Relaxed point defects in GeGaLiSe4 (I-4)

Each is one defect in a periodic cell, named by the atoms that it adds and removes. Nearby atoms may have rearranged, and its site needn't be the most stable one. Unless it was free, the lattice is the bulk crystal's, which may come from another functional.

One interstitial Ga atom (Ga9Ge8Li8Se32, charge +2, atomic moments summing to 0.6 μB), relaxed in r2SCAN+rVV10:
57
Lattice="-11.7546 0 0 0 -11.7546 0 -5.8773 -5.8773 10.0445" pbc="T T T"
Ge -11.616 -11.656 0.006
Ge -5.962 -6.043 0.017
Ge -11.741 -5.86 0.081
Ge -5.84 -0.074 0.078
Ga -2.905 -2.976 0.178
Se -10.213 -10.12 1.132
Se -7.373 -7.584 1.135
Se -4.43 -10.315 1.184
Se -1.4 -7.378 1.181
Se -10.362 -4.321 1.191
Se -7.219 -1.614 1.188
Se -4.487 -4.505 1.314
Se -1.333 -1.433 1.311
Li -8.795 -11.778 2.485
Ga -5.897 -8.907 2.517
Ga -11.68 -8.782 2.505
Li -8.77 -5.914 2.475
Ga -5.84 -2.922 2.647
Li -2.966 -11.731 2.666
Li -2.841 -5.961 2.675
Ga -11.729 -3.006 2.654
Se -13.097 -10.221 3.825
Se -4.462 -7.477 3.831
Se -10.297 -13.308 3.898
Se -7.279 -10.303 3.902
Se -10.293 -7.39 3.887
Se -7.26 -4.39 3.885
Se -4.419 -13.308 3.975
Se -13.147 -4.377 3.983
Ge -14.658 -8.851 4.975
Ge -8.792 -8.847 4.993
Ge -8.781 -2.979 5.037
Ge -14.664 -14.721 5.141
Se -4.29 -10.365 6.15
Se -10.245 -10.337 6.144
Se -7.343 -7.352 6.141
Se -7.413 -13.2 6.211
Se -13.281 -7.334 6.151
Se -10.168 -4.507 6.203
Se -13.255 -13.21 6.279
Se -4.325 -4.486 6.265
Ga -8.922 -11.813 7.463
Li -11.842 -8.933 7.473
Li -5.728 -8.756 7.457
Ga -14.662 -5.949 7.542
Ga -8.659 -5.878 7.467
Li -11.668 -14.738 7.574
Li -5.885 -14.714 7.577
Ga -14.668 -11.74 7.552
Se -7.365 -10.327 8.745
Se -10.209 -7.366 8.756
Se -13.147 -16.353 8.851
Se -7.389 -16.243 8.934
Se -10.182 -13.201 8.938
Se -16.178 -13.092 8.864
Se -16.063 -7.307 8.947
Se -13.261 -10.386 8.955

One interstitial Ge atom (Ga8Ge9Li8Se32, charge +4), loosely relaxed in r2SCAN+rVV10:
57
Lattice="-11.7546 0 0 0 -11.7546 0 -5.8773 -5.8773 10.0445" pbc="T T T"
Ge -2.937 -2.947 0
Ge -5.918 -11.747 0.128
Ge -11.709 -5.882 0.13
Se -4.424 -10.249 1.122
Se -1.457 -7.379 1.115
Se -10.44 -10.301 1.163
Se -7.206 -7.329 1.157
Se -10.376 -4.266 1.161
Se -7.245 -1.615 1.158
Se -4.39 -4.381 1.325
Se -1.478 -1.52 1.324
Li -8.838 -11.812 2.462
Ga -11.788 -8.784 2.49
Ga -5.848 -8.834 2.489
Li -8.789 -5.822 2.469
Li -3.041 -11.648 2.677
Li -2.807 -5.992 2.69
Ga -11.743 -3.072 2.708
Ga -5.869 -2.811 2.696
Se -7.31 -10.247 3.761
Se -10.329 -7.376 3.767
Se -10.355 -13.29 3.889
Se -13.15 -10.192 3.872
Se -4.478 -7.422 3.865
Se -7.259 -4.346 3.882
Se -4.423 -13.239 4.007
Se -13.192 -4.391 4.021
Ge -8.819 -8.813 4.876
Ge -2.946 -8.813 5.021
Ge -8.806 -2.944 5.018
Ge -14.692 -14.691 5.161
Se -10.269 -10.305 6.028
Se -7.371 -7.32 6.025
Se -7.415 -13.145 6.158
Se -4.333 -10.359 6.17
Se -13.326 -7.28 6.187
Se -10.217 -4.48 6.157
Se -13.263 -13.181 6.276
Se -4.377 -4.444 6.273
Ga -8.946 -11.749 7.342
Ga -8.691 -5.877 7.345
Li -11.858 -8.928 7.365
Li -5.769 -8.695 7.365
Li -11.688 -14.708 7.578
Li -5.933 -14.675 7.586
Ga -14.671 -11.72 7.551
Ga -14.728 -5.899 7.559
Se -7.377 -10.271 8.72
Se -10.248 -7.36 8.725
Se -13.203 -16.299 8.873
Se -7.493 -16.26 8.884
Se -16.172 -13.086 8.88
Se -10.135 -13.126 8.885
Se -13.257 -10.294 8.917
Se -16.129 -7.33 8.927
Ge -11.759 -11.792 9.911
Ge -5.883 -5.842 9.922

One interstitial Ge atom (Ga8Ge9Li8Se32, charge +2), relaxed in r2SCAN+rVV10:
57
Lattice="-11.7546 0 0 0 -11.7546 0 -5.8773 -5.8773 10.0445" pbc="T T T"
Ge -5.907 -11.787 0.089
Ge -11.737 -5.833 0.104
Ge -2.931 -2.95 0.598
Se -4.515 -10.246 1.183
Se -10.165 -10.077 1.177
Se -7.47 -7.566 1.156
Se -1.377 -7.376 1.199
Se -10.308 -4.29 1.171
Se -7.34 -1.573 1.157
Se -4.787 -4.688 1.376
Se -1.1 -1.194 1.375
Ga -5.961 -8.855 2.547
Ga -11.676 -8.769 2.549
Li -8.816 -11.757 2.581
Li -2.934 -11.612 2.559
Li -2.929 -5.994 2.602
Li -8.795 -5.877 2.555
Ga -11.625 -2.917 2.624
Ga -6.011 -2.944 2.599
Se -4.406 -13.317 3.722
Se -13.194 -4.314 3.776
Se -13.13 -10.188 3.855
Se -10.311 -7.368 3.945
Se -4.5 -7.449 3.859
Se -10.29 -13.284 4.017
Se -7.311 -10.254 3.96
Se -7.312 -4.353 3.995
Ge -2.941 -8.823 4.996
Ge -2.938 -2.935 5
Ge -8.821 -8.814 5.076
Ge -8.803 -14.704 5.169
Se -4.362 -10.342 6.129
Se -13.281 -7.298 6.125
Se -13.315 -13.181 6.173
Se -10.276 -10.305 6.22
Se -7.367 -7.326 6.228
Se -4.33 -4.441 6.165
Se -7.427 -13.14 6.297
Se -10.187 -4.509 6.298
Li -11.735 -14.698 7.509
Li -5.868 -14.688 7.538
Ga -14.744 -11.75 7.479
Li -11.839 -8.85 7.543
Li -5.788 -8.773 7.537
Ga -14.65 -5.875 7.461
Ga -8.952 -11.763 7.563
Ga -8.675 -5.867 7.583
Se -13.181 -16.301 8.825
Se -10.26 -13.217 8.949
Se -16.201 -13.077 8.86
Se -13.327 -10.402 8.876
Se -7.429 -10.294 8.886
Se -10.205 -7.34 8.906
Se -16.055 -7.226 8.87
Se -7.357 -16.168 8.963
Ge -17.407 -17.434 10.007
Ge -11.975 -11.959 9.995

One interstitial Ge atom (Ga8Ge9Li8Se32, charge +3, atomic moments summing to 0.7 μB), relaxed in r2SCAN+rVV10:
57
Lattice="-11.7546 0 0 0 -11.7546 0 -5.8773 -5.8773 10.0445" pbc="T T T"
Ge -5.914 -11.748 0.081
Ge -11.719 -5.882 0.084
Ge -2.93 -2.95 0.053
Se -10.378 -10.225 1.137
Se -4.442 -10.248 1.123
Se -7.268 -7.407 1.134
Se -1.444 -7.379 1.12
Se -10.374 -4.283 1.153
Se -7.26 -1.591 1.152
Se -4.519 -4.507 1.38
Se -1.359 -1.38 1.376
Li -8.83 -11.78 2.455
Ga -11.766 -8.776 2.489
Ga -5.873 -8.846 2.49
Li -8.794 -5.846 2.456
Li -3.029 -11.632 2.668
Li -2.827 -6.001 2.684
Ga -11.719 -3.007 2.663
Ga -5.903 -2.861 2.654
Se -7.311 -10.249 3.807
Se -10.324 -7.377 3.801
Se -10.318 -13.274 3.889
Se -4.428 -13.271 3.935
Se -13.138 -10.186 3.866
Se -4.488 -7.443 3.864
Se -13.189 -4.351 3.948
Se -7.289 -4.359 3.883
Ge -8.821 -8.814 4.921
Ge -2.94 -8.816 5.013
Ge -8.81 -2.948 5.026
Ge -14.694 -14.689 5.125
Se -10.25 -10.311 6.087
Se -7.391 -7.314 6.082
Se -13.267 -13.183 6.248
Se -7.409 -13.179 6.173
Se -4.319 -10.363 6.16
Se -13.324 -7.273 6.167
Se -10.227 -4.465 6.169
Se -4.371 -4.446 6.24
Ga -8.912 -11.775 7.385
Li -11.87 -8.914 7.38
Li -5.753 -8.705 7.371
Ga -8.725 -5.858 7.392
Ga -14.673 -11.734 7.547
Ga -14.721 -5.891 7.545
Li -11.708 -14.707 7.58
Li -5.903 -14.679 7.589
Se -7.297 -10.351 8.668
Se -10.324 -7.287 8.69
Se -13.239 -16.274 8.878
Se -7.462 -16.24 8.888
Se -16.134 -13.112 8.895
Se -10.167 -13.139 8.892
Se -13.268 -10.316 8.917
Se -16.117 -7.309 8.922
Ge -5.848 -17.57 9.958
Ge -11.793 -11.815 9.958

One interstitial Ge atom (Ga8Ge9Li8Se32, charge +1, atomic moments summing to 0.6 μB), loosely relaxed in r2SCAN+rVV10:
57
Lattice="-11.7546 0 0 0 -11.7546 0 -5.8773 -5.8773 10.0445" pbc="T T T"
Ge -5.973 -11.711 0.031
Ge -11.662 -5.914 0.043
Ge -2.932 -2.967 0.44
Se -4.537 -10.217 1.19
Se -10.17 -10.086 1.217
Se -7.471 -7.556 1.199
Se -1.353 -7.405 1.204
Se -10.283 -4.308 1.171
Se -7.36 -1.553 1.157
Se -4.759 -4.65 1.359
Se -1.132 -1.242 1.351
Li -2.96 -11.632 2.54
Li -8.81 -11.767 2.601
Ga -11.698 -8.789 2.575
Ga -5.944 -8.839 2.57
Li -2.894 -5.979 2.583
Li -8.797 -5.858 2.583
Ga -11.638 -2.958 2.605
Ga -5.996 -2.904 2.58
Se -4.433 -13.289 3.776
Se -13.169 -4.337 3.834
Se -13.155 -10.211 3.877
Se -4.479 -7.427 3.874
Se -10.307 -13.295 4.001
Se -7.299 -10.254 3.968
Se -10.318 -7.374 3.953
Se -7.295 -4.327 3.987
Ge -2.943 -8.82 5.021
Ge -2.938 -2.932 4.988
Ge -8.816 -8.815 5.075
Ge -8.807 -14.697 5.16
Se -13.298 -13.175 6.137
Se -4.344 -4.439 6.136
Se -10.275 -10.31 6.203
Se -4.359 -10.329 6.174
Se -13.28 -7.3 6.158
Se -7.363 -7.317 6.208
Se -7.444 -13.138 6.31
Se -10.174 -4.51 6.302
Li -11.752 -14.703 7.5
Li -5.857 -14.687 7.529
Ga -14.725 -11.78 7.478
Ga -14.668 -5.85 7.461
Ga -8.953 -11.745 7.579
Li -11.806 -8.845 7.56
Li -5.825 -8.777 7.565
Ga -8.678 -5.885 7.595
Se -13.3 -16.194 8.819
Se -16.075 -13.196 8.846
Se -10.28 -13.208 8.939
Se -13.319 -10.408 8.862
Se -7.413 -10.331 8.898
Se -10.225 -7.301 8.915
Se -16.062 -7.22 8.859
Se -7.341 -16.174 8.951
Ge -17.412 -17.449 10.036
Ge -11.975 -11.946 10.026

Se in place of one Li atom (Ga8Ge8Li7Se33, charge +1), relaxed in r2SCAN+rVV10:
56
Lattice="-11.7546 0 0 0 -11.7546 0 -5.8773 -5.8773 10.0445" pbc="T T T"
Ge -11.772 -5.915 0.045
Ge -5.974 -5.916 0.003
Ge -5.933 -11.763 0.077
Se -10.361 -4.36 1.142
Se -7.314 -1.589 1.121
Se -1.374 -1.456 1.146
Se -4.483 -10.279 1.187
Se -10.309 -10.245 1.194
Se -7.344 -7.461 1.162
Se -1.423 -7.411 1.222
Se -4.539 -4.421 1.162
Li -8.804 -11.807 2.52
Ga -11.752 -8.844 2.517
Ga -5.92 -8.842 2.504
Li -8.799 -5.861 2.48
Li -2.983 -5.901 2.524
Ga -5.896 -2.974 2.511
Ga -11.764 -2.931 2.481
Li -2.916 -11.77 2.566
Se -4.49 -13.304 3.841
Se -4.466 -7.487 3.846
Se -10.312 -7.408 3.811
Se -13.206 -4.324 3.796
Se -10.372 -13.278 3.868
Se -13.142 -10.254 3.904
Se -7.298 -10.263 3.882
Se -7.328 -4.334 3.89
Ge -8.865 -14.688 5.018
Ge -2.982 -8.909 5.023
Ge -8.765 -8.766 4.962
Ge -2.961 -2.949 4.991
Se -13.408 -7.143 5.966
Se -4.373 -4.459 6.148
Se -13.342 -13.219 6.192
Se -7.501 -13.12 6.167
Se -4.374 -10.386 6.212
Se -10.192 -10.275 6.247
Se -7.382 -7.324 6.221
Se -10.22 -4.499 6.182
Se -11.248 -8.239 7.259
Li -5.879 -14.633 7.419
Li -11.742 -14.699 7.48
Ga -14.751 -5.853 7.528
Ga -8.689 -5.77 7.518
Ga -14.749 -11.841 7.581
Li -5.867 -8.865 7.585
Ga -8.827 -11.825 7.694
Se -13.221 -16.274 8.827
Se -13.314 -10.441 8.832
Se -7.301 -16.137 8.874
Se -16.192 -13.225 8.904
Se -10.289 -13.219 8.939
Se -7.414 -10.368 8.949
Se -16.098 -7.284 8.883
Se -9.972 -7.187 9.096
Ge -17.579 -17.593 10.036

Se in place of one Li atom (Ga8Ge8Li7Se33, charge +3), relaxed in r2SCAN+rVV10:
56
Lattice="-11.7546 0 0 0 -11.7546 0 -5.8773 -5.8773 10.0445" pbc="T T T"
Ge -0.018 -11.761 0.016
Ge -11.724 -5.871 0.021
Ge -5.963 -11.735 0.094
Ge -5.844 -5.904 0.095
Se -10.35 -10.227 1.115
Se -1.398 -7.403 1.118
Se -7.319 -1.577 1.143
Se -4.476 -10.286 1.192
Se -7.311 -7.395 1.186
Se -10.315 -4.354 1.166
Se -4.475 -4.324 1.152
Se -1.418 -1.525 1.164
Li -8.829 -11.76 2.459
Ga -11.756 -8.821 2.455
Ga -5.881 -8.819 2.517
Li -2.907 -5.862 2.453
Ga -11.738 -2.923 2.509
Ga -5.88 -2.931 2.546
Li -2.921 -11.794 2.561
Li -8.815 -5.851 2.566
Se -10.386 -7.39 3.849
Se -4.41 -7.414 3.835
Se -13.161 -4.353 3.841
Se -4.46 -13.302 3.893
Se -10.329 -13.249 3.858
Se -13.12 -10.25 3.854
Se -7.328 -10.229 3.86
Se -7.292 -4.32 3.897
Ge -2.949 -8.901 4.932
Ge -8.801 -8.732 4.928
Ge -8.82 -14.653 5.013
Ge -14.681 -2.963 5.004
Se -13.273 -13.185 6.143
Se -10.208 -10.393 6.137
Se -13.286 -7.238 6.128
Se -4.324 -4.521 6.144
Se -10.244 -4.438 6.129
Se -7.431 -13.122 6.187
Se -4.363 -10.313 6.16
Se -7.398 -7.318 6.161
Ga -14.759 -11.827 7.412
Ga -8.751 -5.786 7.396
Li -11.752 -14.695 7.507
Li -5.856 -14.707 7.533
Se -11.724 -8.819 7.561
Li -5.877 -8.819 7.553
Ga -14.755 -5.826 7.641
Ga -8.755 -11.813 7.679
Se -13.249 -16.216 8.89
Se -7.428 -16.24 8.896
Se -10.281 -13.173 8.91
Se -16.066 -13.15 8.904
Se -7.38 -10.329 8.931
Se -16.123 -7.298 8.911
Se -10.155 -7.22 8.929
Se -13.386 -10.385 8.95

Se in place of one Li atom (Ga8Ge8Li7Se33, charge -1), relaxed in r2SCAN+rVV10:
56
Lattice="-11.7546 0 0 0 -11.7546 0 -5.8773 -5.8773 10.0445" pbc="T T T"
Ge -5.818 -6.016 0.117
Ge -11.774 -5.948 0.139
Se -1.277 -1.616 0.868
Se -7.274 -1.54 1.039
Se -10.386 -10.312 1.134
Se -4.482 -10.255 1.149
Se -1.469 -7.417 1.313
Se -4.396 -4.494 1.255
Se -10.316 -4.437 1.253
Se -7.177 -7.439 1.43
Li -2.867 -11.885 2.136
Li -8.757 -11.786 2.413
Ga -5.837 -2.928 2.388
Ga -11.656 -2.817 2.423
Ga -11.834 -8.974 2.53
Ga -5.812 -8.957 2.688
Li -8.824 -5.947 2.667
Li -2.938 -5.997 2.867
Se -4.456 -13.149 3.637
Se -13.194 -10.551 3.716
Se -13.256 -4.068 3.721
Se -10.297 -13.186 3.839
Se -7.284 -4.263 3.79
Se -7.331 -10.351 3.932
Se -10.36 -7.609 3.862
Se -4.326 -7.72 4.141
Ge -8.782 -14.63 4.982
Ge -3.005 -14.467 4.953
Ge -8.854 -8.949 5.11
Ge -14.678 -9.359 5.161
Se -13.091 -6.359 5.714
Se -7.435 -7.34 6.138
Se -10.202 -4.434 6.051
Se -4.441 -4.197 6.09
Se -7.402 -13.148 6.195
Se -13.306 -13.158 6.27
Se -4.472 -10.741 6.305
Se -10.243 -10.289 6.434
Se -13.24 -8.452 6.806
Ga -14.61 -5.501 7.35
Li -11.73 -14.742 7.498
Li -5.797 -8.864 7.467
Ga -8.871 -5.91 7.456
Li -5.931 -14.603 7.595
Ga -8.822 -11.793 7.586
Ga -14.732 -11.928 7.774
Se -15.956 -7.147 8.579
Se -10.426 -7.246 8.691
Se -7.421 -16.252 8.795
Se -10.204 -13.261 8.914
Se -7.317 -10.441 8.913
Se -13.321 -16.028 8.994
Se -16.139 -13.322 9.134
Se -13.264 -10.536 9.07
Ge -5.792 -5.89 9.825
Ge -11.791 -17.573 9.961

Se in place of one Li atom (Ga8Ge8Li7Se33, charge -3), loosely relaxed in r2SCAN+rVV10:
56
Lattice="-11.7546 0 0 0 -11.7546 0 -5.8773 -5.8773 10.0445" pbc="T T T"
Ge -11.709 -11.696 0.123
Se -10.417 -4.417 1.015
Se -4.458 -10.132 1.079
Se -1.39 -7.373 1.113
Se -7.302 -1.475 1.106
Se -7.305 -7.38 1.171
Se -4.538 -4.351 1.167
Se -10.318 -10.232 1.34
Se -1.377 -1.483 1.26
Li -2.937 -5.865 2.436
Li -3.044 -11.727 2.489
Ga -5.905 -8.848 2.51
Li -8.935 -5.962 2.466
Ga -11.793 -3.086 2.467
Ga -5.919 -2.895 2.474
Li -8.707 -11.732 2.639
Ga -11.713 -8.674 2.592
Se -10.283 -13.464 3.72
Se -7.347 -4.38 3.726
Se -7.187 -10.229 3.819
Se -13.286 -10.115 3.754
Se -4.452 -7.369 3.772
Se -4.492 -13.308 3.853
Se -13.201 -4.415 3.867
Se -10.413 -7.297 3.953
Ge -2.99 -8.744 5.018
Ge -8.815 -3.043 5.002
Ge -2.978 -2.978 5.074
Ge -8.917 -8.798 5.432
Se -10.601 -10.985 5.876
Se -13.247 -13.109 6.095
Se -4.494 -4.566 6.129
Se -7.45 -13.293 6.188
Se -4.369 -10.303 6.176
Se -7.166 -6.939 6.216
Se -13.367 -7.378 6.326
Se -10.177 -4.451 6.315
Ga -9.039 -11.874 7.401
Li -5.867 -14.761 7.504
Li -11.768 -14.611 7.545
Ga -14.67 -11.73 7.491
Se -10.496 -9 7.545
Li -5.936 -8.713 7.526
Ga -14.803 -5.907 7.51
Ga -8.585 -5.746 7.628
Se -7.511 -10.421 8.703
Se -13.322 -16.213 8.797
Se -16.135 -13.196 8.763
Se -13.368 -10.32 8.875
Se -10.28 -13.176 9.014
Se -16.121 -7.264 9.01
Se -7.301 -16.07 9.092
Se -9.986 -7.068 9.136
Ge -5.948 -11.786 9.87
Ge -11.78 -17.533 10.041
Ge -11.859 -11.708 10.016

Se in place of one Li atom (Ga8Ge8Li7Se33, charge +2, atomic moments summing to 0.7 μB), relaxed in r2SCAN+rVV10:
56
Lattice="-11.7546 0 0 0 -11.7546 0 -5.8773 -5.8773 10.0445" pbc="T T T"
Ge -5.917 -11.721 0.005
Ge -11.753 -5.881 0.032
Ge -5.918 -5.964 0.075
Se -7.286 -1.57 1.055
Se -4.517 -10.269 1.216
Se -10.327 -10.208 1.153
Se -7.353 -7.44 1.212
Se -1.413 -7.395 1.167
Se -10.334 -4.351 1.151
Se -4.526 -4.395 1.153
Se -1.37 -1.478 1.151
Li -8.798 -11.776 2.424
Li -2.912 -11.767 2.532
Ga -11.766 -8.828 2.491
Li -2.93 -5.875 2.5
Ga -11.73 -2.902 2.499
Ga -5.895 -2.925 2.494
Ga -5.912 -8.83 2.555
Li -8.843 -5.852 2.553
Se -4.464 -13.291 3.825
Se -10.316 -13.228 3.844
Se -13.157 -4.335 3.821
Se -13.15 -10.238 3.87
Se -7.374 -10.226 3.904
Se -10.408 -7.371 3.878
Se -4.45 -7.423 3.856
Se -7.305 -4.312 3.854
Ge -8.817 -14.648 4.99
Ge -2.945 -8.851 4.989
Ge -8.812 -8.686 4.962
Ge -2.953 -2.961 4.962
Se -13.32 -13.19 6.125
Se -13.304 -7.261 6.133
Se -4.345 -4.48 6.127
Se -10.219 -4.426 6.126
Se -7.433 -13.133 6.184
Se -10.212 -10.377 6.201
Se -4.387 -10.315 6.159
Se -7.389 -7.286 6.18
Ga -14.813 -11.851 7.415
Ga -8.715 -5.721 7.441
Li -11.777 -14.696 7.461
Li -5.84 -14.679 7.469
Ga -14.728 -5.863 7.53
Li -5.887 -8.83 7.574
Ga -8.771 -11.847 7.681
Se -11.409 -9.078 7.888
Se -13.255 -16.223 8.83
Se -7.348 -16.145 8.878
Se -16.133 -13.18 8.896
Se -10.305 -13.217 8.904
Se -13.401 -10.48 8.903
Se -7.413 -10.345 8.942
Se -16.121 -7.269 8.877
Se -9.991 -7.112 9.005
Ge -17.607 -17.589 10.033

Se in place of one Li atom (Ga8Ge8Li7Se33, charge -2, atomic moments summing to 0.7 μB), loosely relaxed in r2SCAN+rVV10:
56
Lattice="-11.7546 0 0 0 -11.7546 0 -5.8773 -5.8773 10.0445" pbc="T T T"
Ge -11.74 -11.673 0.142
Ge -5.908 -11.631 0.058
Se -10.453 -4.342 0.931
Se -1.408 -7.348 1.12
Se -4.515 -4.347 1.095
Se -7.283 -7.394 1.208
Se -1.425 -1.473 1.237
Se -7.325 -1.413 1.195
Se -4.502 -10.17 1.272
Se -10.327 -10.213 1.355
Li -8.942 -5.869 2.327
Li -2.971 -5.857 2.439
Ga -11.814 -3.056 2.436
Ga -5.932 -2.942 2.434
Li -2.972 -11.712 2.576
Ga -5.906 -8.781 2.649
Ga -11.72 -8.638 2.578
Li -8.732 -11.655 2.747
Se -10.238 -13.497 3.698
Se -7.319 -4.458 3.694
Se -4.492 -13.34 3.815
Se -13.223 -10.068 3.829
Se -4.43 -7.322 3.897
Se -10.442 -7.13 3.864
Se -13.195 -4.422 3.859
Se -7.301 -10.078 4.021
Ge -8.769 -3.102 4.97
Ge -2.981 -2.985 4.992
Ge -14.705 -8.726 5.101
Ge -8.951 -8.54 5.305
Se -10.501 -11.199 5.799
Se -7.358 -13.383 6.143
Se -13.317 -13.18 6.073
Se -4.366 -10.311 6.175
Se -4.383 -4.51 6.155
Se -7.302 -6.964 6.262
Se -10.195 -4.437 6.285
Se -13.321 -7.396 6.44
Se -10.457 -9.216 7.192
Ga -8.956 -12.043 7.382
Li -11.772 -14.622 7.512
Ga -14.685 -11.745 7.489
Li -5.958 -8.733 7.503
Li -5.837 -14.794 7.551
Ga -14.721 -5.852 7.568
Ga -8.717 -5.734 7.703
Se -7.545 -10.462 8.637
Se -16.123 -13.187 8.801
Se -13.226 -10.387 8.794
Se -13.305 -16.142 8.877
Se -10.238 -13.296 9.019
Se -16.17 -7.194 8.958
Se -7.353 -16.071 9.097
Se -10.164 -7.107 9.058
Ge -5.97 -11.771 9.849
Ge -11.789 -11.793 10.008

Se in place of one Li atom (Ga8Ge8Li7Se33, charge -4, atomic moments summing to 0.7 μB), loosely relaxed in r2SCAN+rVV10:
56
Lattice="-11.7546 0 0 0 -11.7546 0 -5.8773 -5.8773 10.0445" pbc="T T T"
Ge -11.689 -11.69 0.167
Se -4.526 -10.199 1.011
Se -10.393 -4.419 0.977
Se -1.352 -7.375 1.104
Se -7.351 -1.499 1.14
Se -7.277 -7.377 1.222
Se -4.546 -4.36 1.202
Se -1.343 -1.459 1.334
Se -10.297 -10.248 1.418
Li -2.929 -5.887 2.433
Li -3.1 -11.699 2.479
Ga -5.86 -8.91 2.498
Li -8.964 -5.973 2.468
Ga -11.779 -3.142 2.469
Ga -5.958 -2.869 2.481
Ga -11.717 -8.678 2.611
Li -8.696 -11.791 2.705
Se -7.387 -4.395 3.726
Se -10.32 -13.513 3.771
Se -4.505 -13.299 3.846
Se -13.301 -10.095 3.775
Se -4.424 -7.415 3.779
Se -7.226 -10.195 3.864
Se -13.214 -4.438 3.851
Se -10.412 -7.311 4.001
Ge -8.832 -3.078 5.035
Ge -3.003 -14.741 5.127
Ge -14.723 -8.732 5.089
Ge -8.915 -8.804 5.43
Se -10.541 -10.906 5.791
Se -13.166 -13.002 6.012
Se -4.668 -4.68 6
Se -7.124 -6.988 6.14
Se -7.468 -13.3 6.199
Se -4.355 -10.304 6.223
Se -13.384 -7.341 6.42
Se -10.152 -4.494 6.392
Li -5.814 -14.769 7.45
Ga -9.06 -11.847 7.37
Li -11.861 -14.616 7.504
Ga -14.597 -11.748 7.475
Li -5.939 -8.719 7.549
Ga -14.902 -5.795 7.475
Ga -8.491 -5.786 7.63
Se -10.335 -8.88 7.671
Se -13.627 -15.963 8.732
Se -16.064 -13.225 8.743
Se -7.557 -10.406 8.693
Se -13.303 -10.323 8.867
Se -10.299 -13.185 8.954
Se -16.142 -7.231 8.999
Se -7.241 -16.065 9.074
Se -9.741 -7.106 9.22
Ge -5.922 -11.792 9.806
Ge -11.903 -5.802 9.786
Ge -11.834 -11.722 10.034

Se in place of one Ga atom (Ga7Ge8Li8Se33, charge +1), relaxed in r2SCAN+rVV10:
56
Lattice="-11.7546 0 0 0 -11.7546 0 -5.8773 -5.8773 10.0445" pbc="T T T"
Ge -5.88 -11.751 0.009
Ge -5.879 -5.875 0.012
Se -10.252 -10.289 0.994
Se -1.497 -7.369 1.042
Se -4.477 -10.227 1.158
Se -7.288 -7.4 1.152
Se -10.372 -4.376 1.165
Se -4.478 -4.357 1.162
Se -7.283 -1.514 1.16
Se -1.403 -1.507 1.161
Li -8.797 -11.776 2.529
Li -2.976 -11.774 2.484
Se -11.744 -8.824 2.514
Ga -5.88 -8.809 2.5
Li -8.783 -5.856 2.489
Li -2.948 -5.845 2.528
Ga -11.763 -2.934 2.509
Ga -5.882 -2.934 2.505
Se -4.444 -7.42 3.848
Se -10.338 -13.292 3.853
Se -4.454 -13.3 3.857
Se -7.32 -10.186 3.852
Se -13.176 -4.332 3.863
Se -7.301 -4.329 3.856
Se -13.252 -10.312 3.993
Se -10.294 -7.281 4.011
Ge -2.946 -14.695 5.029
Ge -8.824 -2.94 5.016
Ge -8.771 -8.791 5.081
Ge -2.994 -8.801 5.09
Se -13.298 -13.173 6.184
Se -7.424 -13.178 6.171
Se -4.381 -10.351 6.201
Se -10.218 -10.298 6.188
Se -13.292 -7.31 6.195
Se -7.374 -7.259 6.204
Se -10.227 -4.48 6.161
Se -4.352 -4.465 6.175
Li -11.747 -14.692 7.539
Li -5.873 -14.69 7.504
Ga -14.691 -11.751 7.537
Ga -8.827 -11.756 7.507
Li -5.9 -8.818 7.542
Ga -14.698 -5.874 7.522
Ga -8.819 -5.864 7.538
Li -11.749 -8.81 7.565
Se -13.281 -16.235 8.886
Se -7.373 -16.227 8.867
Se -16.131 -13.15 8.867
Se -10.218 -13.144 8.894
Se -13.264 -10.361 8.879
Se -7.427 -10.34 8.869
Se -16.093 -7.322 8.863
Se -10.235 -7.264 8.887
Ge -5.878 -11.718 9.991
Ge -5.886 -5.933 9.977

Se in place of one Ga atom (Ga7Ge8Li8Se33, charge +2, atomic moments summing to 0.7 μB), relaxed in r2SCAN+rVV10:
56
Lattice="-11.7546 0 0 0 -11.7546 0 -5.8773 -5.8773 10.0445" pbc="T T T"
Ge -5.902 -11.742 0.029
Ge -5.869 -5.886 0.023
Se -10.25 -10.225 0.993
Se -1.47 -7.412 1.048
Se -4.497 -10.225 1.175
Se -7.279 -7.406 1.168
Se -10.358 -4.384 1.163
Se -4.469 -4.357 1.153
Se -7.292 -1.526 1.156
Se -1.407 -1.486 1.153
Li -8.8 -11.787 2.53
Li -2.974 -11.763 2.487
Se -11.746 -8.822 2.513
Ga -5.883 -8.807 2.527
Li -8.778 -5.863 2.494
Li -2.947 -5.836 2.541
Ga -11.762 -2.931 2.484
Ga -5.877 -2.937 2.497
Se -10.339 -13.305 3.84
Se -4.462 -13.285 3.846
Se -7.289 -4.337 3.849
Se -7.337 -10.196 3.86
Se -4.426 -7.419 3.856
Se -13.164 -4.318 3.852
Se -13.182 -10.311 4.017
Se -10.352 -7.313 4.009
Ge -2.941 -14.673 4.997
Ge -8.822 -2.954 4.992
Ge -14.738 -8.786 5.109
Ge -8.786 -8.833 5.113
Se -13.288 -13.107 6.124
Se -10.237 -4.528 6.107
Se -7.434 -13.187 6.157
Se -4.363 -10.352 6.198
Se -10.243 -10.31 6.227
Se -13.281 -7.301 6.213
Se -7.401 -7.269 6.196
Se -4.335 -4.442 6.158
Li -11.757 -14.705 7.518
Li -5.873 -14.688 7.467
Ga -8.83 -11.78 7.509
Ga -14.679 -11.742 7.548
Li -5.898 -8.822 7.547
Ga -14.701 -5.855 7.514
Ga -8.834 -5.868 7.54
Li -11.756 -8.802 7.603
Se -7.377 -16.215 8.841
Se -16.119 -13.171 8.846
Se -13.341 -16.211 8.937
Se -10.191 -13.173 8.925
Se -13.257 -10.365 8.901
Se -7.427 -10.372 8.883
Se -16.097 -7.29 8.865
Se -10.251 -7.244 8.901
Ge -5.839 -11.725 9.974
Ge -5.904 -5.914 9.965
